Relaxed structures: Sn(100) on Ta-ended Ta2AlC(0001) (211 MAX structure)

The metal film is strained to fit the substrate, and the learned potential PET-MAD placed it. DFT then relaxed the substrate's upper half and the film's two nearest planes, with the rest of the film rigid.

The substrate's slab alone (24 Al, 24 C and 48 Ta atoms), relaxed in r2SCAN+rVV10:
96
Lattice="-6.1373 0 0 0 -15.9453 0 0 0 33.8793" pbc="T T F"
Al -3.071 -14.172 5.5
Al -0.003 -14.172 5.5
Al -4.606 -11.515 5.5
Al -1.537 -11.515 5.5
Al -3.071 -8.857 5.5
Al -0.003 -8.857 5.5
Al -4.606 -6.2 5.5
Al -1.537 -6.2 5.5
Al -3.071 -3.542 5.5
Al -0.003 -3.542 5.5
Al -4.606 -0.884 5.5
Al -1.537 -0.884 5.5
Ta -4.609 -15.056 7.719
Ta -1.54 -15.056 7.719
Ta -3.074 -12.399 7.719
Ta -0.006 -12.399 7.719
Ta -4.609 -9.741 7.719
Ta -1.54 -9.741 7.719
Ta -3.074 -7.084 7.719
Ta -0.006 -7.084 7.719
Ta -4.609 -4.426 7.719
Ta -1.54 -4.426 7.719
Ta -3.074 -1.768 7.719
Ta -0.006 -1.768 7.719
C -3.071 -15.944 8.976
C -0.003 -15.944 8.976
C -4.606 -13.286 8.976
C -1.537 -13.286 8.976
C -3.071 -10.629 8.976
C -0.003 -10.629 8.976
C -4.606 -7.971 8.976
C -1.537 -7.971 8.976
C -3.072 -5.314 8.976
C -0.003 -5.314 8.976
C -4.606 -2.656 8.976
C -1.537 -2.656 8.976
Ta -3.069 -14.174 10.237
Ta 0 -14.174 10.237
Ta -4.603 -11.516 10.237
Ta -1.534 -11.516 10.237
Ta -3.069 -8.858 10.237
Ta 0 -8.858 10.237
Ta -4.603 -6.201 10.237
Ta -1.534 -6.201 10.237
Ta -3.069 -3.543 10.237
Ta 0 -3.543 10.237
Ta -4.603 -0.886 10.237
Ta -1.534 -0.886 10.237
Al -4.603 -15.059 12.456
Al -1.534 -15.059 12.456
Al -3.069 -12.402 12.456
Al 0 -12.402 12.456
Al -4.603 -9.744 12.456
Al -1.534 -9.744 12.456
Al -3.069 -7.087 12.456
Al 0 -7.087 12.456
Al -4.603 -4.429 12.456
Al -1.534 -4.429 12.456
Al -3.069 -1.772 12.456
Al 0 -1.772 12.456
Ta -6.136 -14.174 14.699
Ta -3.067 -14.174 14.699
Ta -4.601 -11.517 14.699
Ta -1.532 -11.517 14.699
Ta -6.136 -8.859 14.699
Ta -3.067 -8.859 14.699
Ta -4.601 -6.201 14.699
Ta -1.532 -6.201 14.699
Ta -6.135 -3.544 14.699
Ta -3.067 -3.544 14.699
Ta -4.601 -0.886 14.699
Ta -1.532 -0.886 14.699
C -4.601 -13.288 15.964
C -1.532 -13.288 15.964
C -6.135 -10.631 15.964
C -3.067 -10.631 15.964
C -4.601 -7.973 15.964
C -1.532 -7.973 15.964
C -6.135 -5.316 15.964
C -3.067 -5.316 15.964
C -4.601 -2.658 15.964
C -1.532 -2.658 15.964
C -6.135 -0.001 15.964
C -3.067 -0.001 15.964
Ta -4.6 -15.06 17.164
Ta -1.532 -15.06 17.164
Ta -6.135 -12.403 17.164
Ta -3.066 -12.403 17.164
Ta -4.6 -9.745 17.164
Ta -1.532 -9.745 17.164
Ta -6.135 -7.088 17.164
Ta -3.066 -7.088 17.164
Ta -4.6 -4.43 17.164
Ta -1.532 -4.43 17.164
Ta -6.135 -1.773 17.164
Ta -3.066 -1.773 17.164

The strained film alone (40 Sn atoms), relaxed in r2SCAN+rVV10:
40
Lattice="-6.1373 0 0 0 -15.9453 0 0 0 33.8793" pbc="T T F"
Sn -1.94 -14.886 19.746
Sn -5.009 -14.685 19.744
Sn -1.94 -11.697 19.746
Sn -5.009 -11.496 19.744
Sn -1.94 -8.508 19.746
Sn -5.009 -8.307 19.744
Sn -1.94 -5.319 19.746
Sn -5.009 -5.118 19.744
Sn -1.94 -2.13 19.746
Sn -5.009 -1.929 19.744
Sn -1.937 -13.295 22.383
Sn -5.006 -13.106 22.383
Sn -1.937 -10.106 22.383
Sn -5.006 -9.917 22.383
Sn -1.937 -6.917 22.383
Sn -5.006 -6.728 22.383
Sn -1.937 -3.728 22.383
Sn -5.006 -3.539 22.383
Sn -1.937 -0.539 22.383
Sn -5.006 -0.35 22.383
Sn -5.007 -15.192 25.291
Sn -1.938 -14.394 25.291
Sn -5.007 -12.003 25.291
Sn -1.938 -11.205 25.291
Sn -5.007 -8.814 25.291
Sn -1.938 -8.016 25.291
Sn -5.007 -5.625 25.291
Sn -1.938 -4.827 25.291
Sn -5.007 -2.436 25.291
Sn -1.938 -1.638 25.291
Sn -1.939 -13.597 28.224
Sn -5.007 -12.8 28.224
Sn -1.939 -10.408 28.224
Sn -5.007 -9.611 28.224
Sn -1.939 -7.219 28.224
Sn -5.007 -6.422 28.224
Sn -1.939 -4.03 28.224
Sn -5.007 -3.233 28.224
Sn -1.939 -0.841 28.224
Sn -5.007 -0.044 28.224
